Relaxed structures from a DFT study of Hf(NH)F4 adsorbed on Hf/N-terminated HfN(100)

They can include metastable forms and reference structures, such as a clean host or a free molecule. Learned potentials proposed many of the starting structures, and made any amorphous part.

A slab (F4HHf41N41), relaxed in rev-vdW-DF2 with the first 40 atoms held:
87
Lattice="10.1277 0 0 0 10.1277 0 0 0 25" pbc="T T F"
N 0.01 0 6
Hf 5.074 0 6
N 3.048 1.013 6
Hf 8.112 1.013 6
Hf 1.023 2.026 6
N 6.087 2.026 6
Hf 4.061 3.038 6
N 9.125 3.038 6
N 2.035 4.051 6
Hf 7.099 4.051 6
Hf 0.01 5.064 6
N 5.074 5.064 6
Hf 3.048 6.077 6
N 8.112 6.077 6
N 1.023 7.089 6
Hf 6.087 7.089 6
N 4.061 8.102 6
Hf 9.125 8.102 6
Hf 2.035 9.115 6
N 7.099 9.115 6
Hf 0.01 0 8.265
N 5.074 0 8.265
Hf 3.048 1.013 8.265
N 8.112 1.013 8.265
N 1.023 2.026 8.265
Hf 6.087 2.026 8.265
N 4.061 3.038 8.265
Hf 9.125 3.038 8.265
Hf 2.035 4.051 8.265
N 7.099 4.051 8.265
N 0.01 5.064 8.265
Hf 5.074 5.064 8.265
N 3.048 6.077 8.265
Hf 8.112 6.077 8.265
Hf 1.023 7.089 8.265
N 6.087 7.089 8.265
Hf 4.061 8.102 8.265
N 9.125 8.102 8.265
N 2.035 9.115 8.265
Hf 7.099 9.115 8.265
Hf 5.083 0.011 10.524
Hf 8.105 1.038 10.521
Hf 1.011 2.035 10.527
Hf 4.088 3.044 10.519
Hf 10.105 5.062 10.519
Hf 3.06 6.068 10.526
Hf 6.101 7.062 10.518
Hf 9.111 8.081 10.523
Hf 2.034 9.116 10.513
N 3.048 1.02 10.55
N 6.092 2.034 10.575
N 9.121 3.042 10.573
N 2.034 4.051 10.56
Hf 7.106 4.064 10.572
N 5.079 5.061 10.573
N 8.11 6.074 10.582
N 1.023 7.084 10.555
N 4.069 8.103 10.557
N 7.1 9.115 10.556
N 0.002 10.123 10.555
Hf 3.033 1.01 12.697
Hf 2.039 4.049 12.695
Hf 1.047 7.093 12.698
Hf 4.056 8.119 12.697
Hf 7.094 9.122 12.694
Hf 0.015 10.117 12.695
N 8.117 0.998 12.793
N 1.033 2.022 12.846
Hf 6.059 1.973 12.823
N 4.049 3.03 12.791
Hf 9.176 3.005 12.806
N 0.031 5.064 12.775
Hf 5.019 5.089 12.805
N 3.041 6.083 12.844
N 6.073 7.107 12.776
N 9.136 8.117 12.832
N 2.034 9.117 12.849
N 5.066 10.118 12.84
N 7.103 4.061 12.924
Hf 8.146 6.14 12.958
F 6.179 2.203 14.918
F 8.88 3.035 14.957
F 5.218 4.866 14.955
N 8.028 5.91 15.024
Hf 7.143 4.138 15.313
H 8.364 6.562 15.736
F 7.051 3.964 17.217

A slab (F4HHf41N41), relaxed in rev-vdW-DF2 with the first 40 atoms held:
87
Lattice="10.1277 0 0 0 10.1277 0 0 0 25" pbc="T T F"
N 0.01 0 6
Hf 5.074 0 6
N 3.048 1.013 6
Hf 8.112 1.013 6
Hf 1.023 2.026 6
N 6.087 2.026 6
Hf 4.061 3.038 6
N 9.125 3.038 6
N 2.035 4.051 6
Hf 7.099 4.051 6
Hf 0.01 5.064 6
N 5.074 5.064 6
Hf 3.048 6.077 6
N 8.112 6.077 6
N 1.023 7.089 6
Hf 6.087 7.089 6
N 4.061 8.102 6
Hf 9.125 8.102 6
Hf 2.035 9.115 6
N 7.099 9.115 6
Hf 0.01 0 8.265
N 5.074 0 8.265
Hf 3.048 1.013 8.265
N 8.112 1.013 8.265
N 1.023 2.026 8.265
Hf 6.087 2.026 8.265
N 4.061 3.038 8.265
Hf 9.125 3.038 8.265
Hf 2.035 4.051 8.265
N 7.099 4.051 8.265
N 0.01 5.064 8.265
Hf 5.074 5.064 8.265
N 3.048 6.077 8.265
Hf 8.112 6.077 8.265
Hf 1.023 7.089 8.265
N 6.087 7.089 8.265
Hf 4.061 8.102 8.265
N 9.125 8.102 8.265
N 2.035 9.115 8.265
Hf 7.099 9.115 8.265
Hf 5.074 0 10.524
Hf 8.118 1.023 10.525
Hf 1.018 2.047 10.522
Hf 4.051 3.045 10.525
Hf 7.12 4.056 10.522
Hf 0.01 5.064 10.545
Hf 3.027 6.072 10.522
Hf 6.097 7.083 10.525
Hf 9.13 8.081 10.522
Hf 2.029 9.105 10.525
N 0.01 0 10.561
N 3.042 1.012 10.555
N 6.086 2.033 10.555
N 9.129 3.044 10.58
N 2.03 4.055 10.58
N 5.074 5.064 10.561
N 8.117 6.073 10.58
N 1.019 7.084 10.58
N 4.062 8.095 10.555
N 7.106 9.116 10.555
Hf 0.01 0 12.701
Hf 3.053 1.001 12.701
Hf 6.075 2.021 12.701
Hf 5.074 5.064 12.701
Hf 4.073 8.107 12.701
Hf 7.095 9.127 12.701
N 8.108 1.006 12.838
N 1.026 2.013 12.799
N 4.067 3.034 12.838
Hf 9.106 3.004 12.825
Hf 2.07 4.032 12.825
N 7.087 4.048 12.799
N 0.01 5.064 12.813
N 3.061 6.08 12.799
Hf 8.078 6.096 12.825
Hf 1.042 7.123 12.825
N 6.08 7.094 12.838
N 9.121 8.115 12.799
N 2.04 9.121 12.838
N 5.074 0 12.854
F 9.227 3.247 14.939
F 1.828 4.153 14.939
F 8.32 5.975 14.939
F 0.921 6.881 14.939
Hf 0.01 5.064 15.552
N 0.009 5.064 17.368
H 0.009 5.064 18.384
